Relaxed structures: Al0.125Ga0.875N/AlN on GaN(0001)

Each layer is strained to the substrate's lattice, and an alloy is one quasirandom cell.

A superlattice of the two layers (Al28Ga20N48), relaxed in r2SCAN:
96
Lattice="6.364 0 0 -3.182 5.5114 0 0 0 30.1278" pbc="T T T"
N 1.553 0.938 0.671
N 4.811 0.937 0.671
N 0 3.633 0.662
N 3.182 3.677 0.651
Al 0 1.84 1.28
Ga 3.182 1.836 1.272
Ga -1.587 4.591 1.28
Ga 1.587 4.591 1.28
N 3.182 1.838 3.226
N 0 1.879 3.19
N -1.556 4.573 3.245
N 1.556 4.573 3.246
Ga 1.584 0.922 3.831
Ga 4.78 0.922 3.831
Al 0 3.668 3.828
Ga 3.182 3.677 3.841
N 0 3.671 5.736
N 1.589 0.92 5.793
N 4.775 0.92 5.793
N 3.182 3.674 5.803
Ga 0 1.844 6.406
Ga 3.182 1.835 6.414
Ga -1.582 4.59 6.404
Ga 1.583 4.59 6.404
N 0 1.84 8.367
N 3.182 1.834 8.382
N -1.585 4.593 8.372
N 1.586 4.593 8.372
Ga 1.586 0.919 9
Ga 4.778 0.919 9
Ga 0 3.671 9.003
Ga 3.182 3.677 8.987
N 1.552 0.937 10.974
N 4.812 0.937 10.974
N 0 3.633 10.969
N 3.182 3.679 10.951
Al 0 1.841 11.574
Ga 3.182 1.836 11.561
Ga -1.587 4.592 11.576
Ga 1.587 4.592 11.576
N 3.182 1.838 13.519
N 0 1.881 13.485
N -1.555 4.574 13.544
N 1.555 4.574 13.544
Ga 1.584 0.923 14.13
Ga 4.78 0.923 14.13
Al 0 3.668 14.13
Ga 3.182 3.676 14.141
N 0 3.67 16.042
N 1.589 0.92 16.098
N 4.775 0.92 16.098
N 3.182 3.674 16.105
Al 0 1.843 16.64
Al 3.182 1.837 16.645
Al -1.585 4.59 16.635
Al 1.585 4.59 16.635
N 0 1.84 18.535
N 3.182 1.836 18.537
N -1.587 4.591 18.531
N 1.587 4.591 18.531
Al 1.591 0.918 19.093
Al 4.773 0.918 19.093
Al 0 3.675 19.098
Al 3.182 3.675 19.09
N 1.59 0.918 20.987
N 4.773 0.918 20.987
N 0 3.674 20.989
N 3.182 3.675 20.985
Al 0 1.836 21.546
Al 3.182 1.837 21.545
Al -1.592 4.592 21.547
Al 1.592 4.592 21.547
N 0 1.836 23.439
N 3.182 1.837 23.438
N -1.592 4.592 23.439
N 1.592 4.592 23.439
Al 1.591 0.918 23.998
Al 4.773 0.918 23.998
Al 0 3.674 23.997
Al 3.182 3.674 24
N 1.592 0.918 25.89
N 4.772 0.918 25.89
N 0 3.674 25.889
N 3.182 3.673 25.894
Al 0 1.836 26.446
Al -1.59 4.593 26.45
Al 1.59 4.593 26.45
Al 3.182 1.835 26.452
N 0 1.836 28.335
N 3.182 1.834 28.346
N -1.589 4.594 28.342
N 1.589 4.594 28.342
Al 1.587 0.919 28.902
Al 4.777 0.919 28.902
Al 0 3.67 28.897
Al 3.182 3.675 28.891

A superlattice of the two layers (Al27Ga21N48), relaxed in r2SCAN:
96
Lattice="6.364 0 0 -3.182 5.5114 0 0 0 30.1278" pbc="T T T"
N 3.182 1.837 0.643
N 0 1.877 0.662
N -1.556 4.572 0.663
N 1.556 4.572 0.663
Ga 1.59 0.917 1.271
Ga 4.774 0.917 1.271
Al 0 3.674 1.266
Ga 3.182 3.675 1.273
N 1.591 0.918 3.229
N 4.773 0.918 3.229
N 0 3.675 3.171
N 3.182 3.674 3.234
Ga 0 1.845 3.833
Ga 3.182 1.836 3.848
Ga -1.583 4.59 3.838
Ga 1.583 4.59 3.838
N 0 1.84 5.793
N 3.182 1.835 5.812
N -1.586 4.593 5.803
N 1.586 4.593 5.803
Ga 1.586 0.92 6.426
Ga 4.778 0.92 6.426
Ga 0 3.671 6.428
Ga 3.182 3.677 6.417
N 1.552 0.938 8.396
N 4.812 0.938 8.396
N 0 3.633 8.391
N 3.182 3.678 8.376
Al 0 1.841 8.997
Ga 3.182 1.836 8.984
Ga -1.587 4.593 8.995
Ga 1.587 4.593 8.995
N 3.182 1.838 10.94
N 0 1.88 10.905
N -1.555 4.574 10.961
N 1.556 4.574 10.961
Ga 1.584 0.922 11.546
Ga 4.78 0.922 11.546
Al 0 3.669 11.544
Ga 3.182 3.677 11.553
N 1.588 0.92 13.508
N 4.776 0.92 13.508
N 0 3.671 13.451
N 3.182 3.675 13.513
Ga 0 1.845 14.126
Ga 3.182 1.837 14.129
Ga -1.584 4.59 14.119
Ga 1.584 4.59 14.119
N 0 1.84 16.095
N 3.182 1.837 16.097
N -1.588 4.592 16.092
N 1.588 4.592 16.092
Al 1.591 0.918 16.642
Al 4.773 0.918 16.642
Al 0 3.675 16.648
Al 3.182 3.675 16.64
N 1.59 0.918 18.536
N 4.773 0.918 18.536
N 0 3.674 18.54
N 3.182 3.675 18.535
Al 0 1.836 19.097
Al 3.182 1.837 19.095
Al -1.592 4.593 19.097
Al 1.592 4.593 19.097
N 0 1.837 20.989
N 3.182 1.837 20.987
N -1.591 4.593 20.989
N 1.591 4.593 20.989
Al 1.591 0.919 21.547
Al 4.773 0.919 21.547
Al 0 3.674 21.547
Al 3.182 3.674 21.547
N 1.591 0.919 23.439
N 4.773 0.919 23.439
N 0 3.674 23.439
N 3.182 3.673 23.439
Al 0 1.837 23.997
Al 3.182 1.837 23.999
Al -1.591 4.593 23.997
Al 1.591 4.593 23.997
N 0 1.836 25.888
N 3.182 1.837 25.891
N -1.591 4.593 25.887
N 1.591 4.593 25.887
Al 1.59 0.917 26.447
Al 4.774 0.917 26.447
Al 0 3.674 26.443
Al 3.182 3.676 26.447
N 1.589 0.917 28.339
N 4.775 0.917 28.339
N 0 3.674 28.331
N 3.182 3.677 28.338
Al 0 1.84 28.896
Al 3.182 1.837 28.885
Al -1.588 4.591 28.895
Al 1.588 4.591 28.895
